Relaxed structures from a DFT study of a Se vacancy near the interface of h-BN on monolayer WSe2

They can include metastable forms and reference structures, such as a clean host or a free molecule. Learned potentials proposed many of the starting structures, and made any amorphous part.

A periodic cell (84 B, 84 N, 32 Se and 16 W atoms), relaxed in r2SCAN+rVV10:
216
Lattice="13.1978 0 0 0 11.4296 0 0 0 16.7688" pbc="T T T"
Se 1.707 0.719 1.574
Se 5.006 0.721 1.573
Se 8.306 0.719 1.574
Se 11.605 0.721 1.573
Se 0.053 3.576 1.574
Se 3.353 3.581 1.574
Se 6.652 3.576 1.575
Se 9.951 3.581 1.574
Se 1.706 6.436 1.574
Se 5.006 6.434 1.574
Se 8.305 6.436 1.573
Se 11.605 6.434 1.574
Se 0.053 9.296 1.575
Se 3.353 9.291 1.575
Se 6.652 9.296 1.574
Se 9.952 9.291 1.574
W 1.705 2.625 3.239
W 5.003 2.626 3.239
W 8.304 2.625 3.239
W 11.602 2.626 3.239
W 0.058 5.482 3.239
W 3.356 5.485 3.239
W 6.657 5.482 3.239
W 9.955 5.484 3.239
W 1.704 8.341 3.24
W 5.005 8.34 3.24
W 8.303 8.341 3.239
W 11.603 8.34 3.239
W 0.057 11.199 3.24
W 3.357 11.197 3.24
W 6.655 11.199 3.239
W 9.956 11.197 3.239
Se 1.707 0.719 4.904
Se 5.006 0.722 4.905
Se 8.306 0.719 4.904
Se 11.605 0.721 4.905
Se 0.053 3.577 4.904
Se 3.353 3.581 4.904
Se 6.652 3.577 4.904
Se 9.951 3.581 4.904
Se 1.706 6.436 4.905
Se 5.006 6.434 4.904
Se 8.305 6.436 4.905
Se 11.605 6.434 4.904
Se 0.053 9.296 4.904
Se 3.353 9.291 4.904
Se 6.652 9.296 4.904
Se 9.952 9.291 4.904
B 0.126 1.187 8.349
B 6.725 1.187 8.349
N 5.782 2.275 8.345
N 12.381 2.275 8.345
B 6.254 3.636 8.348
B 12.853 3.636 8.348
N 5.311 4.724 8.345
N 11.909 4.724 8.345
B 1.54 5.269 8.349
B 8.139 5.269 8.349
N 2.954 5.54 8.341
N 9.553 5.54 8.341
B 3.425 6.902 8.349
B 10.024 6.902 8.349
N 2.482 7.99 8.345
N 9.081 7.99 8.345
B 2.954 9.351 8.348
B 9.553 9.351 8.348
N 2.011 10.439 8.345
N 8.61 10.439 8.345
B 4.839 10.983 8.349
B 11.438 10.983 8.349
N 6.254 11.255 8.341
N 12.853 11.255 8.341
B 2.482 0.371 8.355
B 9.081 0.371 8.356
N 3.896 0.642 8.354
N 10.495 0.642 8.354
N 1.54 1.46 8.367
N 8.138 1.46 8.367
B 4.367 2.003 8.359
B 10.966 2.003 8.359
B 2.012 2.82 8.369
B 8.611 2.82 8.369
N 3.425 3.091 8.376
N 10.024 3.091 8.376
N 1.069 3.908 8.357
N 7.668 3.908 8.357
B 3.897 4.451 8.354
B 10.495 4.451 8.354
B 5.781 6.085 8.356
B 12.38 6.085 8.355
N 0.596 6.357 8.354
N 7.195 6.357 8.354
N 4.839 7.174 8.367
N 11.438 7.174 8.367
B 1.068 7.718 8.359
B 7.667 7.718 8.359
B 5.311 8.534 8.369
B 11.91 8.534 8.369
N 0.126 8.806 8.376
N 6.725 8.806 8.376
N 4.369 9.623 8.357
N 10.968 9.623 8.357
B 0.597 10.166 8.354
B 7.196 10.166 8.354
N 2.481 0.374 11.624
N 9.079 0.374 11.624
B 3.895 0.646 11.624
B 10.493 0.646 11.624
N 0.124 1.191 11.624
N 6.723 1.191 11.624
B 1.538 1.463 11.624
B 8.137 1.463 11.624
N 4.366 2.007 11.623
N 10.965 2.007 11.624
B 5.78 2.279 11.624
B 12.379 2.279 11.624
N 2.009 2.823 11.624
N 8.608 2.823 11.624
B 3.423 3.096 11.624
B 10.022 3.096 11.624
N 6.251 3.64 11.624
N 12.85 3.64 11.624
B 1.067 3.912 11.624
B 7.665 3.912 11.624
N 3.895 4.456 11.624
N 10.493 4.456 11.624
B 5.309 4.728 11.624
B 11.908 4.728 11.624
N 1.538 5.273 11.624
N 8.137 5.273 11.624
B 2.952 5.545 11.624
B 9.551 5.545 11.624
N 5.78 6.089 11.624
N 12.379 6.089 11.624
B 0.595 6.361 11.624
B 7.194 6.361 11.624
N 3.423 6.905 11.624
N 10.022 6.905 11.624
B 4.837 7.178 11.624
B 11.436 7.178 11.624
N 1.067 7.722 11.624
N 7.666 7.722 11.624
B 2.481 7.994 11.624
B 9.079 7.994 11.624
N 5.309 8.538 11.624
N 11.908 8.538 11.624
B 0.124 8.81 11.624
B 6.723 8.81 11.624
N 2.952 9.355 11.624
N 9.551 9.355 11.624
B 4.366 9.627 11.624
B 10.965 9.627 11.624
N 0.595 10.171 11.624
N 7.194 10.171 11.624
B 2.009 10.443 11.624
B 8.608 10.443 11.624
N 4.837 10.987 11.624
N 11.436 10.987 11.624
B 6.251 11.26 11.624
B 12.85 11.26 11.624
B 2.482 0.371 14.892
B 9.081 0.371 14.892
N 3.896 0.642 14.893
N 10.495 0.642 14.893
B 0.126 1.187 14.899
B 6.725 1.187 14.899
N 1.54 1.46 14.881
N 8.139 1.46 14.881
B 4.368 2.003 14.889
B 10.967 2.003 14.889
N 5.782 2.275 14.903
N 12.381 2.275 14.903
B 2.012 2.82 14.878
B 8.611 2.82 14.878
N 3.426 3.091 14.871
N 10.025 3.091 14.871
B 6.254 3.636 14.899
B 12.853 3.636 14.899
N 1.069 3.909 14.891
N 7.668 3.908 14.891
B 3.897 4.452 14.894
B 10.496 4.452 14.894
N 5.311 4.724 14.903
N 11.91 4.724 14.903
B 1.54 5.269 14.898
B 8.139 5.269 14.898
N 2.954 5.541 14.907
N 9.553 5.541 14.907
B 5.782 6.086 14.892
B 12.38 6.085 14.892
N 0.596 6.357 14.893
N 7.195 6.357 14.893
B 3.426 6.902 14.899
B 10.025 6.902 14.899
N 4.839 7.175 14.881
N 11.438 7.175 14.881
B 1.068 7.718 14.889
B 7.667 7.718 14.889
N 2.482 7.99 14.903
N 9.081 7.99 14.903
B 5.311 8.535 14.879
B 11.91 8.534 14.878
N 0.126 8.806 14.872
N 6.725 8.806 14.872
B 2.954 9.351 14.9
B 9.553 9.351 14.899
N 4.369 9.623 14.891
N 10.968 9.623 14.891
B 0.597 10.166 14.894
B 7.196 10.166 14.894
N 2.011 10.439 14.902
N 8.61 10.439 14.902
B 4.839 10.984 14.899
B 11.438 10.984 14.898
N 6.254 11.256 14.907
N 12.853 11.256 14.907

A periodic cell (168 B, 168 N, 64 Se and 32 W atoms), relaxed in HSE06+D3(BJ):
432
Lattice="13.1978 11.4296 0 -13.1978 11.4296 0 0 0 16.7688" pbc="T T T"
Se -3.582 3.603 1.591
Se -0.28 3.601 1.591
Se 3.017 3.603 1.591
Se -5.226 6.46 1.591
Se -1.93 6.455 1.591
Se 1.373 6.46 1.591
Se 4.669 6.455 1.591
Se -10.178 9.316 1.591
Se -6.882 9.318 1.591
Se -3.579 9.316 1.591
Se -0.283 9.318 1.591
Se 3.02 9.316 1.591
Se 6.316 9.318 1.591
Se 9.619 9.316 1.591
Se -11.828 12.17 1.591
Se -8.526 12.175 1.591
Se -5.23 12.17 1.591
Se -1.927 12.175 1.591
Se 1.369 12.17 1.591
Se 4.672 12.175 1.591
Se 7.968 12.17 1.591
Se 11.271 12.175 1.591
Se -6.879 15.031 1.591
Se -3.582 15.033 1.591
Se -0.28 15.031 1.591
Se 3.017 15.033 1.591
Se 6.319 15.031 1.591
Se -5.226 17.89 1.591
Se -1.93 17.885 1.591
Se 1.373 17.89 1.591
Se 4.669 17.885 1.591
Se -0.283 20.747 1.591
W 1.369 2.647 3.24
W -1.93 2.651 3.24
W -3.58 5.506 3.24
W -0.278 5.506 3.24
W 3.019 5.506 3.24
W 6.321 5.506 3.24
W -8.53 8.362 3.24
W -5.23 8.366 3.24
W -1.931 8.362 3.24
W 1.369 8.366 3.24
W 4.668 8.362 3.24
W 7.968 8.366 3.24
W -10.176 11.221 3.24
W -6.879 11.221 3.24
W -3.577 11.221 3.24
W -0.28 11.221 3.239
W 3.022 11.221 3.24
W 6.319 11.221 3.24
W 9.62 11.221 3.24
W 12.918 11.221 3.239
W -8.529 14.081 3.24
W -5.23 14.077 3.24
W -1.93 14.081 3.24
W 1.369 14.077 3.24
W 4.668 14.081 3.24
W 7.968 14.077 3.24
W -3.58 16.936 3.24
W -0.278 16.936 3.24
W 3.019 16.936 3.24
W 6.321 16.936 3.24
W -1.931 19.791 3.24
W 1.369 19.795 3.24
Se -3.582 3.603 4.888
Se -0.28 3.601 4.888
Se 3.017 3.603 4.888
Se -5.226 6.46 4.888
Se -1.93 6.455 4.888
Se 1.373 6.46 4.888
Se 4.669 6.455 4.888
Se -10.178 9.316 4.888
Se -6.882 9.318 4.888
Se -3.579 9.316 4.888
Se -0.283 9.318 4.888
Se 3.02 9.316 4.888
Se 6.316 9.318 4.888
Se 9.619 9.316 4.888
Se -11.828 12.17 4.888
Se -8.526 12.175 4.888
Se -5.23 12.17 4.888
Se -1.927 12.175 4.888
Se 1.369 12.17 4.888
Se 4.672 12.175 4.888
Se 7.968 12.17 4.888
Se 11.271 12.175 4.888
Se -6.879 15.031 4.888
Se -3.582 15.033 4.888
Se -0.28 15.031 4.888
Se 3.017 15.033 4.888
Se 6.319 15.031 4.888
Se -5.226 17.89 4.888
Se -1.93 17.885 4.888
Se 1.373 17.89 4.888
Se 4.669 17.885 4.888
Se -0.283 20.748 4.888
B 0.234 1.14 8.281
B -2.123 1.955 8.294
N -0.709 2.227 8.279
B 2.12 2.772 8.293
N -3.065 3.044 8.298
B -0.238 3.589 8.276
N 1.177 3.861 8.278
B -2.594 4.404 8.281
B 4.004 4.404 8.281
N -1.181 4.677 8.28
B -4.952 5.222 8.282
B 1.647 5.222 8.282
N -3.537 5.493 8.271
N 3.062 5.494 8.271
B -0.71 6.038 8.295
B 5.889 6.038 8.295
N -5.895 6.309 8.301
N 0.704 6.309 8.301
B -3.065 6.854 8.281
B 3.533 6.854 8.281
N -1.652 7.127 8.3
N 4.947 7.127 8.3
B -5.423 7.67 8.294
B 1.176 7.67 8.294
B 7.775 7.67 8.294
N -4.009 7.942 8.279
N 2.59 7.942 8.279
B -7.779 8.487 8.293
B -1.18 8.487 8.293
B 5.419 8.487 8.293
N -6.364 8.758 8.298
N 0.235 8.758 8.298
N 6.833 8.758 8.298
B -10.136 9.303 8.276
B -3.537 9.303 8.276
B 3.062 9.303 8.276
B 9.661 9.303 8.276
N -8.722 9.576 8.278
N -2.123 9.576 8.278
N 4.476 9.576 8.278
B -5.894 10.119 8.281
B 0.705 10.119 8.281
B 7.304 10.119 8.281
N -11.079 10.392 8.28
N -4.48 10.392 8.28
N 2.118 10.392 8.28
N 8.717 10.392 8.28
B -8.251 10.936 8.282
B -1.652 10.936 8.282
B 4.947 10.936 8.282
B 11.546 10.936 8.282
N -6.837 11.208 8.271
N -0.238 11.208 8.271
N 6.361 11.208 8.271
B -10.608 11.753 8.295
B -4.009 11.753 8.295
B 2.59 11.753 8.295
B 9.189 11.753 8.295
N -9.194 12.024 8.301
N -2.595 12.024 8.301
N 4.003 12.024 8.301
N 10.602 12.024 8.301
B -6.365 12.569 8.281
B 0.234 12.569 8.281
B 6.833 12.569 8.281
N -11.55 12.842 8.3
N -4.951 12.842 8.3
N 1.648 12.842 8.3
N 8.247 12.842 8.3
B -8.722 13.385 8.294
B -2.123 13.385 8.294
B 4.476 13.385 8.294
N -7.308 13.657 8.279
N -0.709 13.657 8.279
N 5.89 13.657 8.279
B -4.479 14.202 8.293
B 2.12 14.202 8.293
B 8.719 14.202 8.293
N -9.664 14.473 8.298
N -3.065 14.473 8.298
N 3.534 14.473 8.298
B -6.837 15.018 8.276
B -0.238 15.018 8.276
B 6.361 15.018 8.276
N -5.422 15.291 8.278
N 1.177 15.29 8.278
N 7.776 15.291 8.278
B -2.594 15.834 8.281
B 4.004 15.834 8.281
N -7.78 16.107 8.28
N -1.181 16.107 8.28
N 5.418 16.107 8.28
B -4.952 16.651 8.282
B 1.647 16.651 8.282
N -3.537 16.923 8.271
N 3.062 16.923 8.271
B -0.71 17.468 8.295
B 5.889 17.468 8.295
N -5.895 17.739 8.301
N 0.704 17.739 8.301
B -3.065 18.284 8.281
B 3.534 18.284 8.281
N -1.652 18.557 8.3
N 4.947 18.557 8.3
B 1.176 19.1 8.294
N -4.009 19.372 8.279
N 2.59 19.372 8.279
B -1.18 19.917 8.293
N 0.235 20.188 8.298
N -2.123 21.005 8.278
B 0.705 21.549 8.281
N -0.238 22.638 8.271
N 0.233 1.14 11.624
N -2.123 1.956 11.624
B -0.709 2.228 11.624
N 2.119 2.773 11.624
B -3.066 3.045 11.624
N -0.238 3.589 11.624
B 1.176 3.861 11.624
N -2.595 4.406 11.624
N 4.004 4.406 11.624
B -1.181 4.678 11.624
N -4.951 5.222 11.624
N 1.647 5.222 11.624
B -3.537 5.494 11.624
B 3.062 5.494 11.624
N -0.709 6.038 11.624
N 5.89 6.038 11.624
B -5.894 6.31 11.624
B 0.705 6.311 11.624
N -3.066 6.855 11.624
N 3.533 6.855 11.624
B -1.652 7.127 11.624
B 4.947 7.127 11.624
N -5.423 7.671 11.624
N 1.176 7.671 11.624
N 7.775 7.671 11.624
B -4.009 7.943 11.624
B 2.59 7.943 11.624
N -7.78 8.488 11.624
N -1.181 8.488 11.624
N 5.418 8.488 11.624
B -6.365 8.76 11.624
B 0.233 8.76 11.624
B 6.832 8.76 11.624
N -10.136 9.304 11.624
N -3.537 9.304 11.624
N 3.062 9.304 11.624
N 9.66 9.304 11.624
B -8.722 9.576 11.624
B -2.123 9.576 11.624
B 4.476 9.576 11.624
N -5.894 10.12 11.624
N 0.705 10.12 11.624
N 7.304 10.12 11.624
B -11.079 10.392 11.624
B -4.48 10.392 11.624
B 2.119 10.393 11.624
B 8.718 10.393 11.624
N -8.251 10.937 11.624
N -1.652 10.937 11.624
N 4.947 10.937 11.624
N 11.546 10.937 11.624
B -6.837 11.209 11.624
B -0.238 11.209 11.624
B 6.361 11.209 11.624
N -10.608 11.753 11.624
N -4.009 11.753 11.624
N 2.59 11.753 11.624
N 9.189 11.753 11.624
B -9.194 12.025 11.624
B -2.595 12.025 11.624
B 4.004 12.025 11.624
B 10.603 12.025 11.624
N -6.366 12.57 11.624
N 0.233 12.57 11.624
N 6.832 12.57 11.624
B -11.55 12.842 11.624
B -4.951 12.842 11.624
B 1.647 12.842 11.624
B 8.246 12.842 11.624
N -8.722 13.386 11.624
N -2.123 13.386 11.624
N 4.476 13.386 11.624
B -7.308 13.658 11.624
B -0.709 13.658 11.624
B 5.89 13.658 11.624
N -4.48 14.202 11.624
N 2.119 14.202 11.624
N 8.718 14.202 11.624
B -9.665 14.475 11.624
B -3.066 14.475 11.624
B 3.533 14.475 11.624
N -6.837 15.019 11.624
N -0.238 15.019 11.624
N 6.361 15.019 11.624
B -5.423 15.291 11.624
B 1.176 15.291 11.624
B 7.775 15.291 11.624
N -2.595 15.835 11.624
N 4.004 15.835 11.624
B -7.78 16.107 11.624
B -1.181 16.107 11.624
B 5.418 16.107 11.624
N -4.951 16.652 11.624
N 1.648 16.652 11.624
B -3.537 16.924 11.624
B 3.062 16.924 11.624
N -0.709 17.468 11.624
N 5.89 17.468 11.624
B -5.894 17.74 11.624
B 0.705 17.74 11.624
N -3.066 18.284 11.624
N 3.533 18.284 11.624
B -1.652 18.557 11.624
B 4.947 18.557 11.624
N 1.176 19.101 11.624
B -4.009 19.373 11.624
B 2.59 19.373 11.624
N -1.181 19.917 11.624
B 0.233 20.189 11.624
B -2.123 21.006 11.624
N 0.705 21.55 11.624
B -0.238 22.639 11.624
N -3.065 3.043 14.949
N -5.895 6.309 14.946
N 0.704 6.309 14.946
N -1.652 7.127 14.948
N 4.947 7.127 14.948
N -6.364 8.758 14.949
N 0.234 8.758 14.949
N 6.833 8.758 14.949
N -9.194 12.024 14.946
N -2.596 12.024 14.946
N 4.003 12.024 14.946
N 10.602 12.024 14.946
N -11.55 12.842 14.948
N -4.951 12.842 14.948
N 1.648 12.842 14.948
N 8.247 12.842 14.948
N -9.664 14.473 14.949
N -3.065 14.473 14.949
N 3.534 14.473 14.949
N -5.895 17.739 14.946
N 0.704 17.739 14.946
N -1.652 18.557 14.948
N 4.947 18.557 14.948
N 0.234 20.188 14.949
B 0.234 1.139 14.966
B -2.123 1.955 14.953
N -0.709 2.227 14.969
B 2.12 2.772 14.954
B -0.238 3.588 14.971
N 1.177 3.861 14.969
B -2.595 4.404 14.966
B 4.004 4.404 14.966
N -1.181 4.677 14.968
B -4.952 5.221 14.966
B 1.647 5.221 14.966
N -3.537 5.493 14.977
N 3.062 5.493 14.977
B -0.71 6.038 14.953
B 5.889 6.038 14.953
B -3.065 6.854 14.966
B 3.533 6.854 14.966
B -5.423 7.67 14.953
B 1.176 7.67 14.953
B 7.775 7.67 14.953
N -4.009 7.942 14.969
N 2.59 7.942 14.969
B -7.779 8.487 14.954
B -1.18 8.487 14.954
B 5.419 8.487 14.954
B -10.136 9.303 14.971
B -3.537 9.303 14.971
B 3.062 9.303 14.971
B 9.661 9.303 14.971
N -8.722 9.575 14.969
N -2.123 9.575 14.969
N 4.476 9.575 14.969
B -5.894 10.119 14.966
B 0.705 10.119 14.966
B 7.304 10.119 14.966
N -11.079 10.392 14.968
N -4.48 10.392 14.968
N 2.119 10.392 14.968
N 8.717 10.392 14.968
B -8.251 10.936 14.966
B -1.652 10.936 14.966
B 4.947 10.936 14.966
B 11.546 10.936 14.966
N -6.837 11.208 14.977
N -0.238 11.208 14.977
N 6.361 11.208 14.977
B -10.608 11.753 14.953
B -4.009 11.753 14.953
B 2.59 11.753 14.953
B 9.189 11.753 14.953
B -6.365 12.569 14.966
B 0.234 12.569 14.966
B 6.833 12.569 14.966
B -8.722 13.384 14.953
B -2.123 13.384 14.953
B 4.476 13.384 14.953
N -7.308 13.657 14.969
N -0.709 13.657 14.969
N 5.89 13.657 14.969
B -4.479 14.202 14.954
B 2.12 14.202 14.954
B 8.719 14.202 14.954
B -6.837 15.018 14.971
B -0.238 15.018 14.971
B 6.361 15.018 14.971
N -5.422 15.29 14.969
N 1.177 15.29 14.969
N 7.776 15.29 14.969
B -2.595 15.834 14.966
B 4.004 15.834 14.966
N -7.78 16.107 14.968
N -1.181 16.107 14.968
N 5.418 16.107 14.968
B -4.952 16.651 14.966
B 1.647 16.651 14.966
N -3.537 16.923 14.977
N 3.062 16.923 14.977
B -0.71 17.468 14.953
B 5.889 17.468 14.953
B -3.065 18.284 14.966
B 3.533 18.284 14.966
B 1.176 19.099 14.953
N -4.009 19.372 14.969
N 2.59 19.372 14.969
B -1.18 19.917 14.954
N -2.123 21.005 14.969
B 0.705 21.549 14.966
N -0.238 22.638 14.977
